Relaxed surfaces of Bi8As3Sb4Pb (R3m)

Miller indices refer to the conventional cell with roughly a = 8.7 Å, c = 22.4 Å. A slab's termination, or an adsorbate's site, needn't be the most stable one. Unless it was free, the lattice is the bulk crystal's, which may come from another functional.

A (0001) slab (6 As, 16 Bi, 2 Pb and 8 Sb atoms), relaxed in r2SCAN+rVV10 with the first 16 atoms held:
32
Lattice="8.6435 0 0 -4.3218 7.4855 0 0 0 27.9801" pbc="T T F"
Bi 4.322 2.495 11.357
Bi 0 2.59 11.449
Bi -2.079 6.191 11.449
Bi 2.079 6.191 11.449
As 4.322 0.009 12.837
As 2.169 3.738 12.837
As 6.475 3.738 12.837
Sb 0 0 12.945
Pb 0 4.99 15.035
Bi 2.123 1.226 15.196
Bi 6.521 1.226 15.196
Bi 4.322 5.034 15.196
Sb 0 2.522 16.791
Bi 4.322 2.495 16.844
Sb -2.138 6.225 16.791
Sb 2.138 6.225 16.791
Pb 0 0 7.216
Bi 4.322 0.117 7.337
Bi 2.262 3.684 7.337
Bi 6.381 3.684 7.337
Bi 0 4.99 8.872
Sb 2.131 1.23 8.953
Sb 6.513 1.23 8.953
Sb 4.322 5.025 8.953
Bi 0 0 19.237
Bi 4.322 0.055 19.362
Bi 2.209 3.715 19.362
Bi 6.435 3.715 19.362
As 2.145 1.239 20.7
As 6.498 1.239 20.7
As 4.322 5.008 20.7
Sb 0 4.99 20.943

A (0001) slab (6 As, 16 Bi, 2 Pb and 8 Sb atoms), relaxed in r2SCAN+rVV10 with the first 16 atoms held:
32
Lattice="8.6435 0 0 -4.3218 7.4855 0 0 0 27.752" pbc="T T F"
Pb 4.322 2.495 10.908
Bi 0 2.539 11.069
Bi -2.123 6.216 11.069
Bi 2.123 6.216 11.069
Bi 0 0 12.717
Sb 4.322 0.027 12.664
Sb 2.184 3.729 12.664
Sb 6.459 3.729 12.664
Bi 0 4.99 15.035
Bi 2.079 1.2 15.127
Bi 6.564 1.2 15.127
Bi 4.322 5.085 15.127
As 0 2.504 16.515
As -2.153 6.233 16.515
As 2.153 6.233 16.515
Sb 4.322 2.495 16.623
Bi 4.322 0.149 7.241
Bi 2.29 3.668 7.241
Bi 6.354 3.668 7.241
Bi 0 0 7.319
As 2.172 1.254 8.703
As 6.471 1.254 8.703
Sb 0 4.99 8.681
As 4.322 4.977 8.703
Pb 0 0 18.899
Bi -2.142 3.753 18.9
Bi 2.142 3.753 18.9
Bi 0 7.464 18.9
Sb 2.185 1.261 20.452
Sb 6.459 1.261 20.452
Sb 4.322 4.963 20.452
Bi 0 4.99 20.664

A (01-15) slab (9 As, 24 Bi, 3 Pb and 12 Sb atoms), relaxed in r2SCAN+rVV10 with the first 24 atoms held:
48
Lattice="8.6435 0 0 4.3218 14.7162 0 0 0 27.0083" pbc="T T F"
Bi 4.322 3.151 11.243
Bi 6.444 10.457 11.2
Bi 10.843 10.457 11.2
Bi 8.644 3.28 11.27
As 2.169 4.99 11.838
As 6.475 4.99 11.838
Sb 4.322 12.402 11.865
Bi 8.644 12.407 11.924
Pb 8.644 7.218 13.037
Bi 4.322 7.34 13.15
Bi 6.564 14.703 13.331
Bi 10.723 14.703 13.331
As 4.322 1.829 13.816
Sb 8.644 1.878 13.912
Sb 6.506 9.195 13.871
Sb 10.781 9.195 13.871
Bi 2.123 4.111 15.17
Bi 6.521 4.111 15.17
Bi 4.322 11.522 15.213
Bi 8.644 11.651 15.24
Sb 8.644 6.056 15.835
As 6.475 13.361 15.808
As 10.812 13.361 15.808
Bi 4.322 6.062 15.894
Bi 2.246 2.114 7.422
Bi 6.398 2.114 7.422
Bi 8.644 4.01 8.025
Sb 4.322 4.015 8.183
Pb 4.321 13.517 9.087
Bi 8.643 13.694 9.209
Bi 2.046 6.406 9.478
Bi 6.597 6.406 9.478
Sb 2.112 0.727 10.002
Sb 6.531 0.727 10.002
Sb 4.322 8.182 10.104
As 8.644 8.097 10.182
Pb 4.321 0.999 16.638
Bi 8.642 1.014 16.877
Bi 6.43 8.669 17.222
Bi 10.857 8.67 17.222
Sb 2.168 2.755 17.782
Sb 6.475 2.756 17.782
As 4.322 10.407 17.783
Sb 8.643 10.522 17.972
Bi 8.643 5.522 18.803
Bi 4.321 5.537 18.955
As 2.15 7.182 19.558
As 6.492 7.182 19.558

A (01-12) slab (6 As, 16 Bi, 2 Pb and 8 Sb atoms), relaxed in r2SCAN+rVV10 with the first 16 atoms held:
32
Lattice="8.6435 0 0 0 9.2641 0 0 0 24.1815" pbc="T T F"
Sb 2.184 3.145 10.43
Sb 6.459 3.145 10.43
As 2.153 7.739 10.395
As 6.49 7.739 10.395
Pb 4.322 1.002 10.524
Bi 0 1.161 10.573
Bi 0 5.823 10.645
Bi 4.322 5.951 10.615
Sb 4.322 1.151 13.549
As 0 5.73 13.537
Bi 0 1.181 13.6
Sb 4.322 5.816 13.602
Bi 2.199 8.373 13.782
Bi 6.444 8.373 13.782
Bi 2.079 3.858 13.887
Bi 6.564 3.858 13.887
Bi 4.322 5.436 7.44
Sb 0 0.775 7.492
Bi 2.107 3.394 7.517
Bi 6.537 3.394 7.517
Sb 0 5.42 7.502
As 4.322 0.687 7.627
Bi 2.26 8.131 7.661
Bi 6.383 8.131 7.661
Pb 0 6.064 16.445
Bi 4.322 1.658 16.548
Bi 4.322 6.195 16.626
Bi 0 1.733 16.677
As 2.157 3.499 16.652
As 6.486 3.499 16.652
Sb 2.155 8.165 16.72
Sb 6.489 8.165 16.72
